Relaxed structures from a DFT study of CH2CHCH2 adsorbed on Al-terminated θ-CuAl2(001)

They can include metastable forms and reference structures, such as a clean host or a free molecule. Learned potentials proposed many of the starting structures, and made any amorphous part.

A slab (Al64C3Cu24H5), relaxed in rev-vdW-DF2 with the first 48 atoms held:
96
Lattice="12.0884 0 0 0 12.0884 0 0 0 22.5" pbc="T T F"
Al 3.979 0.957 6
Al 10.023 0.957 6
Al 0.957 2.065 6
Al 7.001 2.065 6
Al 5.088 3.979 6
Al 11.132 3.979 6
Al 2.065 5.088 6
Al 8.11 5.088 6
Al 3.979 7.001 6
Al 10.023 7.001 6
Al 0.957 8.11 6
Al 7.001 8.11 6
Al 5.088 10.023 6
Al 11.132 10.023 6
Al 2.065 11.132 6
Al 8.11 11.132 6
Cu 0 0 7.218
Cu 6.044 0 7.218
Cu 3.022 3.022 7.218
Cu 9.066 3.022 7.218
Cu 0 6.044 7.218
Cu 6.044 6.044 7.218
Cu 3.022 9.066 7.218
Cu 9.066 9.066 7.218
Al 2.065 0.957 8.435
Al 8.11 0.957 8.435
Al 5.088 2.065 8.435
Al 11.132 2.065 8.435
Al 0.957 3.979 8.435
Al 7.001 3.979 8.435
Al 3.979 5.088 8.435
Al 10.023 5.088 8.435
Al 2.065 7.001 8.435
Al 8.11 7.001 8.435
Al 5.088 8.11 8.435
Al 11.132 8.11 8.435
Al 0.957 10.023 8.435
Al 7.001 10.023 8.435
Al 3.979 11.132 8.435
Al 10.023 11.132 8.435
Cu 0 0 9.653
Cu 6.044 0 9.653
Cu 3.022 3.022 9.653
Cu 9.066 3.022 9.653
Cu 0 6.044 9.653
Cu 6.044 6.044 9.653
Cu 3.022 9.066 9.653
Cu 9.066 9.066 9.653
Al 3.947 0.96 10.813
Al 0.959 2.081 10.804
Al 6.968 2.106 10.81
Al 5.056 4.014 10.821
Al 11.162 3.967 10.821
Al 8.123 5.1 10.795
Al 10.011 6.983 10.796
Al 0.99 8.078 10.823
Al 6.998 8.13 10.805
Al 5.091 10.026 10.831
Al 11.171 9.993 10.81
Al 2.074 11.141 10.812
Al 8.133 11.16 10.801
Al 10.034 0.966 10.852
Al 3.939 6.957 10.878
Al 2.051 5.087 10.971
Cu 6.021 0.019 12.121
Cu 9.079 3.01 12.129
Cu 3.004 3.061 12.149
Cu 12.076 6.027 12.099
Cu 6.047 6.059 12.101
Cu 9.089 9.062 12.111
Cu 12.082 12.081 12.122
Cu 3.039 9.039 12.152
Al 5.219 8.222 13.045
Al 8.127 0.916 13.094
Al 5.115 2.091 13.091
Al 11.298 2.196 13.057
Al 7.014 3.969 13.088
Al 9.982 5.116 13.094
Al 8.134 6.987 13.107
Al 11.141 8.112 13.091
Al 0.932 10.004 13.096
Al 7.049 10.069 13.128
Al 3.882 11.229 13.084
Al 9.984 11.159 13.093
Al 2.014 1.008 13.16
Al 4.286 4.821 13.367
Al 1.796 7.239 13.373
Al 1.04 4.07 13.477
C 3.746 5.745 15.06
C 2.289 6.228 15.079
C 1.335 5.036 15.219
H 4.455 6.587 15.177
H 0.325 5.365 15.524
H 3.929 5.066 15.918
H 2.145 6.945 15.913
H 1.696 4.336 15.999

A slab (Al64C3Cu24H5), relaxed in rev-vdW-DF2 with the first 48 atoms held:
96
Lattice="12.0884 0 0 0 12.0884 0 0 0 22.5" pbc="T T F"
Al 3.979 0.957 6
Al 10.023 0.957 6
Al 0.957 2.065 6
Al 7.001 2.065 6
Al 5.088 3.979 6
Al 11.132 3.979 6
Al 2.065 5.088 6
Al 8.11 5.088 6
Al 3.979 7.001 6
Al 10.023 7.001 6
Al 0.957 8.11 6
Al 7.001 8.11 6
Al 5.088 10.023 6
Al 11.132 10.023 6
Al 2.065 11.132 6
Al 8.11 11.132 6
Cu 0 0 7.218
Cu 6.044 0 7.218
Cu 3.022 3.022 7.218
Cu 9.066 3.022 7.218
Cu 0 6.044 7.218
Cu 6.044 6.044 7.218
Cu 3.022 9.066 7.218
Cu 9.066 9.066 7.218
Al 2.065 0.957 8.435
Al 8.11 0.957 8.435
Al 5.088 2.065 8.435
Al 11.132 2.065 8.435
Al 0.957 3.979 8.435
Al 7.001 3.979 8.435
Al 3.979 5.088 8.435
Al 10.023 5.088 8.435
Al 2.065 7.001 8.435
Al 8.11 7.001 8.435
Al 5.088 8.11 8.435
Al 11.132 8.11 8.435
Al 0.957 10.023 8.435
Al 7.001 10.023 8.435
Al 3.979 11.132 8.435
Al 10.023 11.132 8.435
Cu 0 0 9.653
Cu 6.044 0 9.653
Cu 3.022 3.022 9.653
Cu 9.066 3.022 9.653
Cu 0 6.044 9.653
Cu 6.044 6.044 9.653
Cu 3.022 9.066 9.653
Cu 9.066 9.066 9.653
Al 3.956 0.934 10.807
Al 10.024 0.949 10.811
Al 0.927 2.08 10.801
Al 7.001 2.078 10.83
Al 5.1 3.979 10.831
Al 11.108 3.998 10.815
Al 2.081 5.122 10.791
Al 3.971 7.002 10.81
Al 0.931 8.107 10.795
Al 7.02 8.086 10.815
Al 5.102 9.993 10.801
Al 11.13 9.997 10.795
Al 8.144 11.147 10.791
Al 8.15 5.128 10.862
Al 2.053 11.12 10.869
Al 10.025 7.003 10.97
Cu 6.053 0.005 12.108
Cu 3.027 3.031 12.108
Cu 9.068 3.032 12.142
Cu 6.053 6.045 12.142
Cu 12.071 6.048 12.111
Cu 9.071 9.048 12.111
Cu 2.984 9.081 12.135
Cu 0.014 12.05 12.135
Al 2.108 0.939 13.101
Al 8.184 0.873 13.086
Al 11.185 2.042 13.09
Al 5.094 2.071 13.109
Al 0.968 3.941 13.055
Al 6.939 3.917 13.09
Al 3.894 5.162 13.086
Al 2.019 7.02 13.144
Al 5.064 8.162 13.09
Al 0.718 9.784 13.058
Al 6.963 10.033 13.055
Al 10.042 11.086 13.143
Al 3.961 11.174 13.101
Al 10.332 4.747 13.394
Al 7.77 7.309 13.393
Al 10.937 7.914 13.556
C 10.344 5.545 15.234
C 10.074 7.051 15.222
C 8.568 7.321 15.233
H 11.376 5.331 15.569
H 8.354 8.352 15.569
H 9.659 5.015 15.923
H 8.038 6.636 15.923
H 10.548 7.525 16.105
